Relaxed surfaces of Rh4InAs3 (Pm)

Miller indices refer to the conventional cell with roughly a = 5.8 Å, b = 3.6 Å, c = 6.3 Å, beta = 90.2°. A slab's termination, or an adsorbate's site, needn't be the most stable one. Unless it was free, the lattice is the bulk crystal's, which may come from another functional.

A (001) slab (6 As, 2 In and 8 Rh atoms), relaxed in r2SCAN with the first 6 atoms held:
16
Lattice="3.6377 0 0 0 5.6624 0 0 0 25.965" pbc="T T F"
Rh 0 0.035 11.05
Rh 0 2.793 11.509
As 1.819 1.07 12.476
In 0 4.536 13.489
Rh 1.819 2.729 14.304
Rh 1.819 0.048 15.004
In 0 4.616 7.202
Rh 1.819 2.893 8.237
Rh 1.819 0.111 8.716
As 0 1.65 9.186
As 1.819 4.018 10.392
As 0 1.685 15.569
As 1.819 4.037 16.719
Rh 0 0.101 17.41
Rh 0 2.814 17.697
As 1.819 1.09 18.684

A (011) slab (12 As, 4 In and 16 Rh atoms), relaxed in r2SCAN with the first 12 atoms held:
32
Lattice="5.6624 0 0 -0.0216 7.2914 0 0 0 25.9112" pbc="T T F"
Rh 0.013 5.472 11.219
Rh 2.729 1.909 11.266
Rh 2.771 5.871 11.448
Rh 0.048 2.515 11.615
In 4.536 0.295 12.436
As 3.955 3.939 12.435
As 1.678 2.1 13.475
As 1.048 5.801 13.507
Rh 2.729 0.094 14.419
Rh 0.013 3.658 14.372
Rh 2.771 4.056 14.601
Rh 0.048 0.7 14.768
As 1.721 5.732 7.306
As 1.092 2.022 7.402
Rh 2.75 3.673 8.275
Rh -0.001 7.147 8.31
Rh 0.087 4.283 8.437
Rh 2.659 0.424 8.538
In 4.572 2.064 9.229
As 3.916 5.696 9.182
As 1.631 3.911 10.331
As 1.096 0.298 10.43
As 3.979 2.137 15.51
In 4.493 5.772 15.573
As 1.692 0.302 16.709
As 1.054 4.018 16.795
Rh 5.569 1.811 17.426
Rh 2.757 2.364 17.521
Rh 2.787 5.61 17.601
Rh 0.022 6.203 17.819
As 3.911 0.347 18.566
In 4.553 3.951 18.711

A (101) slab (9 As, 3 In and 12 Rh atoms), relaxed in r2SCAN with the first 10 atoms held:
24
Lattice="3.6377 0 0 0 8.4995 0 0 0 26.0145" pbc="T T F"
In 0 2.15 10.425
As 1.819 4.372 11.38
Rh 0 6.242 12.014
As 1.819 7.913 12.104
Rh 1.819 1.809 12.31
Rh 1.819 4.122 13.836
Rh 0 0.027 13.867
As 0 2.476 13.902
In 0 5.936 14.635
As 1.819 8.159 15.59
As 1.819 0.518 7.294
Rh 0 2.181 7.848
As 1.819 4.096 7.918
Rh 1.819 6.53 8.132
Rh 0 4.705 9.603
As 0 7.141 9.616
Rh 1.819 0.335 9.672
Rh 0 1.485 16.195
As 1.819 3.216 16.327
Rh 1.819 5.7 16.555
Rh 0 3.881 17.752
Rh 1.819 8.031 17.993
As 0 6.321 18.162
In 0 1.436 18.873

A (10-1) slab (9 As, 3 In and 12 Rh atoms), relaxed in r2SCAN with the first 10 atoms held:
24
Lattice="3.6377 0 0 0 8.4706 0 0 0 26.0294" pbc="T T F"
As 0 0.213 10.411
As 1.819 6.366 11.394
Rh 1.819 0.459 12.039
As 1.819 2.927 12.02
Rh 0 4.68 12.197
Rh 1.819 6.422 13.798
Rh 0 2.501 13.948
In 0 8.334 13.931
As 0 4.913 14.635
As 1.819 2.595 15.619
As 1.819 1.877 7.263
Rh 1.819 4.354 7.891
As 1.819 6.775 7.872
Rh 0 0.1 8.014
Rh 1.819 1.759 9.633
In 0 3.684 9.632
Rh 0 6.318 9.7
Rh 1.819 5.091 16.303
As 1.819 7.572 16.267
Rh 0 1.011 16.361
Rh 0 7.089 17.762
Rh 1.819 2.434 18.059
In 0 4.464 18.288
As 0 0.882 18.766

A (102) slab (12 As, 4 In and 16 Rh atoms), relaxed in r2SCAN with the first 14 atoms held:
32
Lattice="3.6377 0 0 0 12.9875 0 0 0 24.6551" pbc="T T F"
As 1.819 11.868 10.506
Rh 1.819 3.896 10.618
In 0 5.872 10.786
As 1.819 8.284 10.969
Rh 0 10.259 10.963
As 0 2.361 11.215
Rh 0 0.033 11.975
Rh 1.819 6.161 12.68
As 1.819 3.828 13.261
Rh 1.819 8.843 13.373
In 0 10.819 13.541
As 1.819 0.244 13.724
Rh 0 2.219 13.718
As 0 7.308 13.97
Rh 1.819 9.091 7.349
As 1.819 6.769 7.8
In 0 0.928 7.873
Rh 1.819 11.891 8.108
As 1.819 3.409 8.234
Rh 0 5.185 8.312
As 0 10.31 8.28
Rh 0 8.045 9.233
Rh 1.819 1.257 9.866
Rh 0 4.97 14.734
Rh 1.819 11.193 15.402
Rh 1.819 0.85 16.061
As 1.819 8.849 16.141
Rh 0 7.195 16.344
In 0 2.841 16.404
As 1.819 5.279 16.438
As 0 12.314 16.721
Rh 0 9.963 17.195

A (11-1) slab (12 As, 4 In and 16 Rh atoms), relaxed in r2SCAN with the first 14 atoms held:
32
Lattice="6.7302 0 0 -1.9844 7.0163 0 0 0 25.0321" pbc="T T F"
As 2.362 0.943 10.781
Rh 0.383 2.395 11.069
In 1.85 4.588 11.058
As 4.681 3.526 11.189
Rh -0.654 5.562 11.202
As 6.194 0.106 11.517
Rh 1.855 6.893 12.349
Rh 2.827 2.664 12.683
As 0.396 2.273 13.537
Rh 5.147 3.725 13.826
In -0.116 5.918 13.814
As 2.715 4.856 13.946
Rh 4.11 6.892 13.958
As 4.228 1.436 14.274
Rh 6.501 0.201 7.6
As 2.244 6.593 8.031
In 3.768 3.278 8.199
Rh 2.302 1.088 8.453
As 0.102 2.308 8.495
Rh 1.311 4.357 8.467
As -0.624 5.798 8.69
Rh 3.826 5.502 9.613
Rh 4.862 1.384 9.796
Rh 1.882 1.246 15.169
Rh 0.889 3.962 15.357
As 5.236 3.542 16.302
Rh 3.232 4.978 16.333
Rh 4.376 1.129 16.588
As 0.939 6.164 16.664
In -1.847 6.915 16.769
As 2.447 2.77 17.029
Rh 0.156 2.386 17.511

A (001) slab (24 As, 8 In and 32 Rh atoms), relaxed in r2SCAN with the first 24 atoms held:
64
Lattice="7.2753 0 0 0 11.3248 0 0 0 25.965" pbc="T T F"
Rh 0 0.035 11.05
Rh 3.638 0.035 11.05
Rh 0 5.697 11.05
Rh 3.638 5.697 11.05
Rh 0 2.793 11.509
Rh 3.638 2.793 11.509
Rh 0 8.455 11.509
Rh 3.638 8.455 11.509
As 1.819 1.07 12.476
As 5.456 1.07 12.476
As 1.819 6.732 12.476
As 5.456 6.732 12.476
In 0 4.536 13.489
In 3.638 4.536 13.489
In 0 10.199 13.489
In 3.638 10.199 13.489
Rh 1.819 2.729 14.304
Rh 5.456 2.729 14.304
Rh 1.819 8.391 14.304
Rh 5.456 8.391 14.304
Rh 1.819 0.048 15.004
Rh 5.456 0.048 15.004
Rh 1.819 5.71 15.004
Rh 5.456 5.71 15.004
In 0.006 4.512 6.89
In 3.632 10.174 6.89
In 3.637 4.433 7.404
In 0.001 10.095 7.404
Rh 1.634 2.859 8.304
Rh 5.646 2.865 8.308
Rh 2.004 8.521 8.304
Rh 5.267 8.527 8.308
Rh 2.038 0.022 8.666
Rh 5.236 0.024 8.651
Rh 1.6 5.685 8.666
Rh 5.677 5.687 8.651
As -0.001 1.289 8.99
As 3.638 6.952 8.99
As 3.639 1.783 9.181
As 7.274 7.445 9.181
As 1.783 4.003 10.415
As 5.491 4.014 10.413
As 1.855 9.665 10.415
As 5.422 9.676 10.413
As 0.019 1.678 15.57
As 3.62 1.667 15.567
As 0.018 7.33 15.567
As 3.618 7.34 15.57
As 5.457 3.943 16.737
As 5.456 9.605 16.737
As 1.817 4.515 17.039
As 1.821 10.177 17.039
Rh 3.926 0.114 17.48
Rh 6.99 0.116 17.469
Rh 3.923 5.779 17.469
Rh 6.987 5.776 17.48
Rh 0.262 2.805 17.691
Rh 3.376 2.803 17.678
Rh 0.262 8.466 17.678
Rh 3.376 8.467 17.691
As 1.82 1.087 18.719
As 5.46 1.636 18.661
As 1.818 6.749 18.719
As 5.453 7.298 18.661
